Relaxed structures from a DFT study of the etch step Br2(g) → Br (on 1 Al) + Br (on 1 O) (Br2 breaking its Br-Br bond) on bare α-Al2O3(0001)

They can include metastable forms, forms that only their symmetry keeps from distorting, and reference structures, such as a clean host or a free molecule. Many lattices were held, and may come from another functional. Learned potentials proposed many of the starting structures, and made any amorphous part.

A slab (56 Al, 2 Br and 84 O atoms), relaxed in r2SCAN+rVV10 with the first 35 atoms held:
142
Lattice="12.5758 0 0 -6.2879 10.891 0 0 0 25" pbc="T T F"
Al 0.001 0 6
Al 8.085 1.556 6
Al 3.594 3.112 6
Al -0.897 4.668 6
Al 7.187 6.224 6
Al 2.696 7.78 6
Al -1.796 9.335 6
O 11.002 0.59 6.137
O 1.299 1.069 6.137
O 3.871 1.453 6.137
O 6.511 2.146 6.137
O 9.383 2.625 6.137
O -0.621 3.009 6.137
O 2.019 3.702 6.137
O 4.892 4.181 6.137
O 7.464 4.565 6.137
O -2.472 5.258 6.137
O 0.401 5.737 6.137
O 2.972 6.121 6.137
O 5.612 6.814 6.137
O -4.091 7.293 6.137
O -1.519 7.677 6.137
O 1.121 8.369 6.137
O 3.994 8.848 6.137
O 6.565 9.233 6.137
O -3.37 9.925 6.137
O -0.498 10.404 6.137
O 2.074 10.789 6.137
Al 5.391 1.038 7.002
Al 0.899 2.594 7.002
Al 8.984 4.149 7.002
Al 4.492 5.705 7.002
Al 0.001 7.261 7.002
Al -4.491 8.817 7.002
Al 3.594 10.373 7.002
Al 2.696 0.52 7.282
Al 10.781 2.076 7.28
Al 6.288 3.631 7.281
Al 1.797 5.186 7.282
Al -2.694 6.742 7.281
Al 5.391 8.297 7.281
Al 0.899 9.854 7.281
O 4.278 0.063 8.28
O 6.791 0.56 8.281
O 9.594 0.932 8.281
O -0.215 1.619 8.277
O 2.3 2.115 8.279
O 5.103 2.488 8.28
O 7.869 3.176 8.279
O 10.381 3.673 8.276
O 0.612 4.044 8.278
O 3.382 4.733 8.277
O 5.893 5.23 8.279
O 8.696 5.601 8.279
O -1.112 6.286 8.279
O 1.401 6.784 8.279
O 4.205 7.158 8.281
O 6.973 7.843 8.279
O -3.09 8.34 8.28
O -0.286 8.712 8.28
O 2.482 9.398 8.28
O 4.995 9.897 8.28
O -4.776 10.266 8.277
Al 0.007 0.003 9.163
Al 8.083 1.558 9.173
Al 3.592 3.115 9.172
Al -0.898 4.665 9.171
Al 7.187 6.224 9.175
Al 2.695 7.778 9.174
Al -1.795 9.335 9.175
Al 5.389 1.038 9.58
Al 0.903 2.596 9.596
Al 8.982 4.154 9.576
Al 4.493 5.705 9.579
Al 0.001 7.258 9.579
Al -4.488 8.815 9.579
Al 3.594 10.372 9.574
O 8.378 0.103 10.479
O 11.177 0.48 10.474
O 1.111 0.964 10.465
O 3.881 1.66 10.475
O 6.687 2.031 10.474
O 9.196 2.532 10.468
O -0.62 3.218 10.46
O 2.207 3.594 10.46
O 4.711 4.088 10.474
O 7.475 4.773 10.474
O -2.299 5.142 10.475
O 0.217 5.638 10.472
O 2.985 6.329 10.475
O 5.787 6.701 10.474
O 8.301 7.197 10.474
O -1.508 7.883 10.474
O 1.296 8.254 10.472
O 3.811 8.76 10.479
O 6.576 9.437 10.47
O -3.197 9.812 10.477
O -0.682 10.31 10.475
Al 10.775 2.087 11.441
Al 2.692 0.528 11.476
Al 6.289 3.631 11.472
Al 1.798 5.175 11.469
Al -2.69 6.739 11.472
Al 5.393 8.296 11.473
Al 0.897 9.85 11.473
Al 3.589 3.112 11.748
Al -0.885 4.657 11.75
Al -6.274 10.883 11.729
Al 8.087 1.556 11.754
Al 7.19 6.223 11.753
Al 2.693 7.773 11.752
Al -1.797 9.336 11.752
O 6.968 0.447 12.618
O 9.621 1.144 12.61
O -0.373 1.542 12.586
O 2.47 2.01 12.615
O 5.114 2.697 12.614
O 7.691 3.081 12.616
O -2.01 3.55 12.614
O 0.632 4.24 12.608
O 3.195 4.635 12.619
O 6.07 5.115 12.618
O 8.71 5.808 12.618
O -1.295 6.182 12.616
O 1.574 6.665 12.616
O 4.217 7.366 12.617
O 6.789 7.75 12.616
O -2.913 8.224 12.619
O -0.277 8.917 12.617
O 2.291 9.298 12.616
O 5.177 9.793 12.614
O -4.769 10.479 12.621
O -2.198 10.86 12.619
Al 8.992 4.149 12.749
Al 3.592 10.367 12.709
Al 5.39 1.038 12.753
Al 4.494 5.705 12.752
Al 0 7.256 12.755
Al -4.487 8.818 12.755
Al 0.929 2.613 12.977
Br -0.213 1.807 15.046
Br 0.497 2.447 17.203

A slab (56 Al, 2 Br and 84 O atoms), relaxed in r2SCAN+rVV10 with the first 35 atoms held:
142
Lattice="12.5758 0 0 -6.2879 10.891 0 0 0 25" pbc="T T F"
Al 0.001 0 6
Al 8.085 1.556 6
Al 3.594 3.112 6
Al -0.897 4.668 6
Al 7.187 6.224 6
Al 2.696 7.78 6
Al -1.796 9.335 6
O 11.002 0.59 6.137
O 1.299 1.069 6.137
O 3.871 1.453 6.137
O 6.511 2.146 6.137
O 9.383 2.625 6.137
O -0.621 3.009 6.137
O 2.019 3.702 6.137
O 4.892 4.181 6.137
O 7.464 4.565 6.137
O -2.472 5.258 6.137
O 0.401 5.737 6.137
O 2.972 6.121 6.137
O 5.612 6.814 6.137
O -4.091 7.293 6.137
O -1.519 7.677 6.137
O 1.121 8.369 6.137
O 3.994 8.848 6.137
O 6.565 9.233 6.137
O -3.37 9.925 6.137
O -0.498 10.404 6.137
O 2.074 10.789 6.137
Al 5.391 1.038 7.002
Al 0.899 2.594 7.002
Al 8.984 4.149 7.002
Al 4.492 5.705 7.002
Al 0.001 7.261 7.002
Al -4.491 8.817 7.002
Al 3.594 10.373 7.002
Al 2.695 0.519 7.281
Al 10.781 2.075 7.282
Al 6.289 3.631 7.281
Al 1.796 5.187 7.281
Al -2.694 6.742 7.281
Al 5.39 8.298 7.281
Al 0.9 9.854 7.281
O 4.278 0.063 8.281
O 6.791 0.562 8.28
O 9.595 0.933 8.279
O -0.213 1.619 8.278
O 2.301 2.116 8.278
O 5.103 2.488 8.28
O 7.869 3.174 8.28
O 10.381 3.674 8.276
O 0.614 4.045 8.279
O 3.38 4.733 8.277
O 5.892 5.229 8.279
O 8.695 5.6 8.279
O -1.112 6.287 8.28
O 1.402 6.785 8.28
O 4.205 7.157 8.28
O 6.972 7.841 8.279
O -3.09 8.339 8.279
O -0.286 8.713 8.28
O 2.481 9.399 8.279
O 4.995 9.896 8.279
O -4.776 10.265 8.276
Al 0.004 0.001 9.172
Al 8.088 1.556 9.175
Al 3.591 3.115 9.164
Al -0.898 4.665 9.172
Al 7.186 6.223 9.175
Al 2.696 7.781 9.175
Al -1.795 9.333 9.174
Al 5.392 1.038 9.574
Al 0.897 2.595 9.596
Al 8.984 4.151 9.579
Al 4.492 5.708 9.579
Al 0.002 7.259 9.58
Al -4.493 8.813 9.576
Al 3.597 10.374 9.579
O 8.375 0.107 10.472
O 11.18 0.48 10.471
O 1.119 0.965 10.461
O 3.88 1.66 10.475
O 6.68 2.031 10.479
O 9.198 2.532 10.474
O -0.621 3.225 10.459
O 2.205 3.591 10.467
O 4.71 4.087 10.471
O 7.474 4.773 10.474
O -2.3 5.147 10.473
O 0.217 5.642 10.474
O 2.984 6.327 10.477
O 5.787 6.702 10.474
O 8.3 7.198 10.474
O -1.507 7.887 10.474
O 1.296 8.257 10.475
O 3.81 8.755 10.473
O 6.58 9.44 10.475
O -3.195 9.809 10.469
O -0.684 10.315 10.479
Al 2.69 0.508 11.443
Al 10.791 2.08 11.468
Al 6.29 3.633 11.473
Al 1.793 5.178 11.476
Al -2.693 6.741 11.472
Al 5.393 8.303 11.472
Al 0.904 9.853 11.473
Al 0.005 0.016 11.75
Al 3.597 3.127 11.731
Al -0.893 4.664 11.747
Al 8.093 1.558 11.752
Al 7.186 6.225 11.753
Al 2.696 7.778 11.753
Al -1.795 9.336 11.754
O 6.973 0.446 12.615
O 9.612 1.143 12.615
O -0.393 1.538 12.606
O 2.449 2.017 12.591
O 5.103 2.698 12.616
O 7.684 3.081 12.617
O -2.014 3.561 12.619
O 0.621 4.246 12.614
O 3.193 4.633 12.622
O 6.065 5.116 12.617
O 8.706 5.81 12.618
O -1.297 6.191 12.614
O 1.577 6.669 12.618
O 4.217 7.368 12.618
O 6.786 7.749 12.618
O -2.917 8.23 12.616
O -0.275 8.922 12.618
O 2.3 9.304 12.616
O 5.176 9.789 12.615
O -4.762 10.484 12.615
O -2.205 10.87 12.612
Al 5.397 1.037 12.711
Al -4.493 8.821 12.748
Al 8.985 4.15 12.752
Al 4.49 5.708 12.757
Al 0.001 7.26 12.753
Al 3.599 10.374 12.754
Al 0.868 2.609 12.974
Br 2.114 2.028 15.056
Br 1.171 2.322 17.198

A slab (56 Al, 2 Br and 84 O atoms), relaxed in r2SCAN+rVV10 with the first 35 atoms held:
142
Lattice="12.5758 0 0 -6.2879 10.891 0 0 0 25" pbc="T T F"
Al 0.001 0 6
Al 8.085 1.556 6
Al 3.594 3.112 6
Al -0.897 4.668 6
Al 7.187 6.224 6
Al 2.696 7.78 6
Al -1.796 9.335 6
O 11.002 0.59 6.137
O 1.299 1.069 6.137
O 3.871 1.453 6.137
O 6.511 2.146 6.137
O 9.383 2.625 6.137
O -0.621 3.009 6.137
O 2.019 3.702 6.137
O 4.892 4.181 6.137
O 7.464 4.565 6.137
O -2.472 5.258 6.137
O 0.401 5.737 6.137
O 2.972 6.121 6.137
O 5.612 6.814 6.137
O -4.091 7.293 6.137
O -1.519 7.677 6.137
O 1.121 8.369 6.137
O 3.994 8.848 6.137
O 6.565 9.233 6.137
O -3.37 9.925 6.137
O -0.498 10.404 6.137
O 2.074 10.789 6.137
Al 5.391 1.038 7.002
Al 0.899 2.594 7.002
Al 8.984 4.149 7.002
Al 4.492 5.705 7.002
Al 0.001 7.261 7.002
Al -4.491 8.817 7.002
Al 3.594 10.373 7.002
Al 2.695 0.52 7.282
Al 10.781 2.074 7.282
Al 6.289 3.63 7.281
Al 1.798 5.186 7.28
Al -2.695 6.742 7.281
Al 5.391 8.298 7.282
Al 0.899 9.855 7.281
O 4.277 0.063 8.28
O 6.79 0.561 8.28
O 9.594 0.933 8.28
O -0.215 1.62 8.279
O 2.299 2.117 8.278
O 5.103 2.489 8.28
O 7.87 3.175 8.28
O 10.381 3.672 8.277
O 0.612 4.045 8.277
O 3.381 4.733 8.277
O 5.894 5.229 8.279
O 8.696 5.6 8.28
O -1.111 6.286 8.279
O 1.401 6.785 8.281
O 4.206 7.157 8.279
O 6.973 7.841 8.279
O -3.089 8.338 8.281
O -0.287 8.711 8.281
O 2.48 9.399 8.28
O 4.994 9.896 8.28
O -4.777 10.264 8.276
Al 0.005 0.001 9.173
Al 8.085 1.556 9.175
Al 3.592 3.114 9.172
Al -0.898 4.663 9.163
Al 7.188 6.223 9.175
Al 2.698 7.782 9.174
Al -1.796 9.337 9.175
Al 5.388 1.039 9.579
Al 0.899 2.59 9.596
Al 8.981 4.148 9.579
Al 4.496 5.704 9.576
Al 0.001 7.262 9.574
Al -4.491 8.816 9.578
Al 3.596 10.374 9.58
O 8.373 0.105 10.475
O 11.177 0.478 10.475
O 1.112 0.961 10.46
O 3.877 1.662 10.472
O 6.684 2.033 10.474
O 9.199 2.532 10.477
O -0.618 3.225 10.466
O 2.2 3.597 10.46
O 4.706 4.089 10.475
O 7.473 4.772 10.475
O -2.3 5.147 10.47
O 0.218 5.64 10.473
O 2.985 6.33 10.469
O 5.787 6.699 10.474
O 8.3 7.197 10.475
O -1.504 7.88 10.479
O 1.292 8.253 10.479
O 3.806 8.754 10.474
O 6.576 9.436 10.474
O -3.197 9.809 10.475
O -0.685 10.31 10.473
Al 1.81 5.186 11.44
Al 2.686 0.524 11.469
Al 10.791 2.074 11.476
Al 6.284 3.629 11.473
Al -2.696 6.741 11.474
Al 5.391 8.298 11.472
Al 0.898 9.858 11.473
Al 0.004 0.005 11.748
Al -0.912 4.662 11.728
Al 8.087 1.558 11.753
Al 3.579 3.107 11.751
Al 7.186 6.221 11.753
Al 2.694 7.779 11.754
Al -1.799 9.34 11.753
O 6.964 0.45 12.617
O 9.608 1.142 12.618
O -0.391 1.525 12.615
O 2.459 2.002 12.61
O 5.105 2.698 12.616
O 7.682 3.08 12.619
O -2.013 3.56 12.621
O 0.625 4.221 12.585
O 3.183 4.636 12.615
O 6.066 5.113 12.618
O 8.708 5.805 12.617
O -1.292 6.179 12.616
O 1.571 6.657 12.611
O 4.213 7.36 12.616
O 6.786 7.745 12.618
O -2.914 8.224 12.618
O -0.278 8.926 12.617
O 2.294 9.302 12.619
O 5.17 9.782 12.614
O -4.768 10.477 12.619
O -2.201 10.863 12.615
Al 4.489 5.7 12.75
Al -0.002 7.266 12.715
Al -4.491 8.816 12.748
Al 5.387 1.04 12.755
Al 8.984 4.145 12.757
Al 3.595 10.372 12.753
Al 0.902 2.559 12.978
Br 0.757 3.972 15.037
Br 0.935 3.094 17.222

A slab (56 Al, 2 Br and 84 O atoms), relaxed in r2SCAN+rVV10 with the first 35 atoms held:
142
Lattice="12.5758 0 0 -6.2879 10.891 0 0 0 25" pbc="T T F"
Al 0.001 0 6
Al 8.085 1.556 6
Al 3.594 3.112 6
Al -0.897 4.668 6
Al 7.187 6.224 6
Al 2.696 7.78 6
Al -1.796 9.335 6
O 11.002 0.59 6.137
O 1.299 1.069 6.137
O 3.871 1.453 6.137
O 6.511 2.146 6.137
O 9.383 2.625 6.137
O -0.621 3.009 6.137
O 2.019 3.702 6.137
O 4.892 4.181 6.137
O 7.464 4.565 6.137
O -2.472 5.258 6.137
O 0.401 5.737 6.137
O 2.972 6.121 6.137
O 5.612 6.814 6.137
O -4.091 7.293 6.137
O -1.519 7.677 6.137
O 1.121 8.369 6.137
O 3.994 8.848 6.137
O 6.565 9.233 6.137
O -3.37 9.925 6.137
O -0.498 10.404 6.137
O 2.074 10.789 6.137
Al 5.391 1.038 7.002
Al 0.899 2.594 7.002
Al 8.984 4.149 7.002
Al 4.492 5.705 7.002
Al 0.001 7.261 7.002
Al -4.491 8.817 7.002
Al 3.594 10.373 7.002
Al 2.695 0.52 7.282
Al 10.781 2.074 7.282
Al 6.289 3.63 7.281
Al 1.798 5.186 7.28
Al -2.695 6.742 7.281
Al 5.391 8.298 7.282
Al 0.899 9.855 7.281
O 4.277 0.063 8.279
O 6.79 0.561 8.28
O 9.594 0.933 8.28
O -0.215 1.62 8.279
O 2.299 2.117 8.278
O 5.103 2.489 8.28
O 7.87 3.175 8.28
O 10.381 3.672 8.276
O 0.612 4.046 8.277
O 3.381 4.733 8.276
O 5.894 5.229 8.279
O 8.696 5.6 8.279
O -1.111 6.286 8.28
O 1.401 6.785 8.281
O 4.206 7.157 8.279
O 6.973 7.841 8.279
O -3.088 8.339 8.281
O -0.287 8.711 8.281
O 2.48 9.398 8.28
O 4.994 9.896 8.28
O -4.777 10.264 8.276
Al 0.005 0.001 9.173
Al 8.084 1.556 9.175
Al 3.592 3.114 9.172
Al -0.898 4.663 9.163
Al 7.188 6.223 9.175
Al 2.698 7.781 9.174
Al -1.796 9.337 9.175
Al 5.388 1.039 9.579
Al 0.899 2.59 9.596
Al 8.981 4.148 9.579
Al 4.496 5.704 9.576
Al 0 7.262 9.573
Al -4.491 8.816 9.579
Al 3.596 10.374 9.58
O 8.373 0.105 10.475
O 11.176 0.478 10.475
O 1.113 0.96 10.459
O 3.878 1.662 10.472
O 6.684 2.033 10.474
O 9.199 2.532 10.477
O -0.618 3.225 10.465
O 2.201 3.597 10.46
O 4.705 4.089 10.476
O 7.473 4.772 10.474
O -2.3 5.146 10.47
O 0.218 5.64 10.473
O 2.986 6.33 10.469
O 5.787 6.699 10.474
O 8.3 7.197 10.475
O -1.504 7.88 10.479
O 1.291 8.253 10.479
O 3.806 8.754 10.474
O 6.576 9.436 10.474
O -3.196 9.81 10.475
O -0.685 10.31 10.473
Al 1.81 5.185 11.441
Al 2.686 0.525 11.47
Al 10.791 2.074 11.476
Al 6.284 3.629 11.473
Al -2.697 6.741 11.474
Al 5.391 8.298 11.472
Al 0.897 9.858 11.473
Al 0.004 0.005 11.748
Al -0.911 4.661 11.729
Al 8.087 1.558 11.753
Al 3.579 3.107 11.75
Al 7.186 6.221 11.753
Al 2.694 7.779 11.755
Al -1.8 9.34 11.753
O 6.964 0.45 12.616
O 9.608 1.142 12.618
O -0.391 1.525 12.615
O 2.459 2.002 12.609
O 5.105 2.698 12.615
O 7.682 3.079 12.619
O -2.012 3.559 12.621
O 0.625 4.222 12.585
O 3.183 4.635 12.616
O 6.066 5.113 12.618
O 8.708 5.805 12.617
O -1.292 6.179 12.615
O 1.571 6.657 12.611
O 4.213 7.36 12.616
O 6.786 7.745 12.618
O -2.915 8.224 12.618
O -0.278 8.927 12.617
O 2.294 9.302 12.619
O 5.17 9.782 12.614
O -4.769 10.476 12.62
O -2.201 10.863 12.616
Al 4.489 5.699 12.748
Al -0.002 7.266 12.713
Al 5.387 1.039 12.754
Al 8.984 4.145 12.754
Al -4.492 8.816 12.751
Al 3.595 10.372 12.751
Al 0.901 2.559 12.979
Br 0.747 3.961 15.041
Br 0.907 3.052 17.214

A slab (56 Al, 2 Br and 84 O atoms), relaxed in r2SCAN+rVV10 with the first 35 atoms held:
142
Lattice="12.5758 0 0 -6.2879 10.891 0 0 0 25" pbc="T T F"
Al 0.001 0 6
Al 8.085 1.556 6
Al 3.594 3.112 6
Al -0.897 4.668 6
Al 7.187 6.224 6
Al 2.696 7.78 6
Al -1.796 9.335 6
O 11.002 0.59 6.137
O 1.299 1.069 6.137
O 3.871 1.453 6.137
O 6.511 2.146 6.137
O 9.383 2.625 6.137
O -0.621 3.009 6.137
O 2.019 3.702 6.137
O 4.892 4.181 6.137
O 7.464 4.565 6.137
O -2.472 5.258 6.137
O 0.401 5.737 6.137
O 2.972 6.121 6.137
O 5.612 6.814 6.137
O -4.091 7.293 6.137
O -1.519 7.677 6.137
O 1.121 8.369 6.137
O 3.994 8.848 6.137
O 6.565 9.233 6.137
O -3.37 9.925 6.137
O -0.498 10.404 6.137
O 2.074 10.789 6.137
Al 5.391 1.038 7.002
Al 0.899 2.594 7.002
Al 8.984 4.149 7.002
Al 4.492 5.705 7.002
Al 0.001 7.261 7.002
Al -4.491 8.817 7.002
Al 3.594 10.373 7.002
Al 2.7 0.528 7.278
Al 10.778 2.081 7.283
Al 6.287 3.629 7.283
Al 1.796 5.185 7.286
Al -2.691 6.734 7.281
Al 5.383 8.296 7.28
Al 0.904 9.853 7.281
O 4.264 0.042 8.296
O 6.788 0.556 8.282
O 9.6 0.927 8.281
O -0.216 1.626 8.272
O 2.297 2.107 8.277
O 5.099 2.48 8.274
O 7.868 3.179 8.282
O 10.371 3.683 8.27
O 0.61 4.045 8.273
O 3.382 4.733 8.271
O 5.887 5.224 8.273
O 8.684 5.624 8.298
O -1.116 6.291 8.272
O 1.404 6.786 8.277
O 4.208 7.157 8.277
O 6.974 7.843 8.289
O -3.089 8.354 8.285
O -0.273 8.711 8.272
O 2.493 9.396 8.281
O 5.018 9.887 8.299
O -4.789 10.263 8.277
Al -0.001 0.042 9.16
Al 8.09 1.558 9.178
Al 3.589 3.117 9.175
Al -0.901 4.667 9.175
Al 7.151 6.206 9.191
Al 2.701 7.772 9.18
Al -1.753 9.313 9.179
Al -4.492 8.825 9.471
Al 5.393 1.037 9.582
Al 0.896 2.61 9.625
Al 8.984 4.153 9.595
Al 4.477 5.693 9.594
Al 0.012 7.248 9.589
Al 3.592 10.361 9.593
O -0.644 3.22 10.434
O 2.219 3.597 10.437
O 8.366 0.1 10.473
O 11.194 0.464 10.461
O 1.111 0.929 10.458
O 3.878 1.658 10.453
O 6.683 2.03 10.47
O 9.197 2.525 10.475
O 4.705 4.075 10.471
O 7.465 4.792 10.479
O -2.3 5.156 10.472
O 0.213 5.637 10.456
O 2.973 6.328 10.474
O 5.781 6.687 10.468
O 8.301 7.294 10.542
O -1.505 7.893 10.455
O 1.301 8.263 10.471
O 3.823 8.745 10.485
O -0.714 10.298 10.478
O 6.679 9.397 10.597
O -3.312 9.785 10.57
Al 2.714 0.604 11.434
Al 10.809 2.096 11.5
Al 6.26 3.613 11.477
Al 1.778 5.157 11.48
Al -2.652 6.711 11.514
Al 5.367 8.264 11.536
Al 0.899 9.845 11.479
Al 12.517 0.062 11.75
Al 8.087 1.553 11.75
Al 3.539 3.109 11.773
Al -0.869 4.636 11.755
Al 7.15 6.177 11.807
Al 2.683 7.766 11.756
Al -1.79 9.316 11.795
Al -4.486 8.684 12.009
O 0.64 4.2 12.546
O 6.951 0.444 12.612
O 9.61 1.136 12.613
O -0.348 1.565 12.605
O 2.389 1.994 12.577
O 5.081 2.68 12.611
O 7.673 3.074 12.617
O -2.02 3.558 12.621
O 3.178 4.631 12.627
O 6.031 5.082 12.644
O 8.704 5.778 12.608
O -1.276 6.169 12.624
O 1.57 6.662 12.619
O 4.192 7.348 12.646
O 6.779 7.73 12.594
O -2.929 8.207 12.578
O -0.268 8.903 12.635
O 2.295 9.3 12.623
O 5.161 9.798 12.618
O -2.218 10.87 12.597
O -4.778 10.372 12.652
Al 5.377 1.032 12.801
Al 8.982 4.128 12.811
Al 4.466 5.691 12.837
Al 0.005 7.243 12.838
Al 3.585 10.372 12.821
Al 0.891 2.638 13.266
Br -4.714 10.485 14.492
Br 0.885 2.928 15.557

A slab (56 Al, 2 Br and 84 O atoms), relaxed in r2SCAN+rVV10 with the first 35 atoms held:
142
Lattice="12.5758 0 0 -6.2879 10.891 0 0 0 25" pbc="T T F"
Al 0.001 0 6
Al 8.085 1.556 6
Al 3.594 3.112 6
Al -0.897 4.668 6
Al 7.187 6.224 6
Al 2.696 7.78 6
Al -1.796 9.335 6
O 11.002 0.59 6.137
O 1.299 1.069 6.137
O 3.871 1.453 6.137
O 6.511 2.146 6.137
O 9.383 2.625 6.137
O -0.621 3.009 6.137
O 2.019 3.702 6.137
O 4.892 4.181 6.137
O 7.464 4.565 6.137
O -2.472 5.258 6.137
O 0.401 5.737 6.137
O 2.972 6.121 6.137
O 5.612 6.814 6.137
O -4.091 7.293 6.137
O -1.519 7.677 6.137
O 1.121 8.369 6.137
O 3.994 8.848 6.137
O 6.565 9.233 6.137
O -3.37 9.925 6.137
O -0.498 10.404 6.137
O 2.074 10.789 6.137
Al 5.391 1.038 7.002
Al 0.899 2.594 7.002
Al 8.984 4.149 7.002
Al 4.492 5.705 7.002
Al 0.001 7.261 7.002
Al -4.491 8.817 7.002
Al 3.594 10.373 7.002
Al 2.695 0.519 7.28
Al 10.781 2.075 7.282
Al 6.289 3.631 7.28
Al 1.797 5.187 7.281
Al -2.694 6.742 7.281
Al 5.39 8.298 7.281
Al 0.9 9.854 7.281
O 4.278 0.063 8.281
O 6.791 0.562 8.28
O 9.595 0.933 8.279
O -0.214 1.62 8.278
O 2.3 2.116 8.277
O 5.103 2.488 8.279
O 7.869 3.175 8.28
O 10.381 3.674 8.276
O 0.614 4.046 8.279
O 3.38 4.733 8.277
O 5.892 5.229 8.279
O 8.695 5.601 8.279
O -1.112 6.287 8.28
O 1.402 6.785 8.28
O 4.205 7.157 8.28
O 6.972 7.841 8.279
O -3.09 8.339 8.279
O -0.286 8.713 8.28
O 2.481 9.399 8.279
O 4.995 9.896 8.279
O -4.776 10.265 8.276
Al 0.004 0.001 9.172
Al 8.087 1.557 9.175
Al 3.591 3.115 9.163
Al -0.898 4.665 9.172
Al 7.186 6.223 9.175
Al 2.696 7.781 9.175
Al -1.795 9.333 9.173
Al 5.392 1.038 9.574
Al 0.897 2.596 9.596
Al 8.984 4.151 9.579
Al 4.492 5.709 9.579
Al 0.002 7.259 9.58
Al -4.493 8.813 9.576
Al 3.597 10.374 9.579
O 8.375 0.107 10.472
O 11.18 0.48 10.472
O 1.119 0.965 10.46
O 3.879 1.661 10.473
O 6.681 2.032 10.479
O 9.197 2.532 10.474
O -0.621 3.225 10.46
O 2.205 3.591 10.466
O 4.71 4.088 10.47
O 7.474 4.773 10.474
O -2.3 5.147 10.474
O 0.217 5.642 10.475
O 2.984 6.328 10.477
O 5.787 6.702 10.474
O 8.3 7.198 10.475
O -1.507 7.887 10.474
O 1.296 8.257 10.475
O 3.81 8.755 10.474
O 6.58 9.44 10.475
O -3.195 9.809 10.469
O -0.683 10.315 10.479
Al 2.69 0.508 11.44
Al 10.791 2.081 11.469
Al 6.291 3.634 11.473
Al 1.792 5.179 11.476
Al -2.693 6.742 11.473
Al 5.393 8.303 11.472
Al 0.904 9.854 11.473
Al 3.597 3.128 11.729
Al -0.893 4.664 11.748
Al 0.005 0.016 11.75
Al 8.093 1.558 11.752
Al 7.186 6.225 11.753
Al 2.696 7.778 11.753
Al -1.795 9.336 11.754
O 6.973 0.447 12.616
O 9.612 1.144 12.615
O -0.392 1.539 12.608
O 2.448 2.018 12.587
O 5.102 2.698 12.616
O 7.684 3.081 12.617
O -2.014 3.561 12.62
O 0.621 4.246 12.615
O 3.193 4.633 12.621
O 6.065 5.116 12.617
O 8.706 5.81 12.618
O -1.298 6.191 12.614
O 1.577 6.669 12.618
O 4.217 7.368 12.619
O 6.786 7.749 12.618
O -2.917 8.23 12.617
O -0.275 8.922 12.618
O 2.299 9.304 12.616
O 5.176 9.79 12.615
O -4.761 10.485 12.614
O -2.205 10.871 12.611
Al 5.397 1.038 12.716
Al -4.493 8.822 12.749
Al 8.985 4.15 12.753
Al 4.49 5.708 12.758
Al 0.001 7.261 12.752
Al 3.599 10.375 12.753
Al 0.869 2.609 12.976
Br 2.163 2.018 15.037
Br 1.314 2.287 17.225
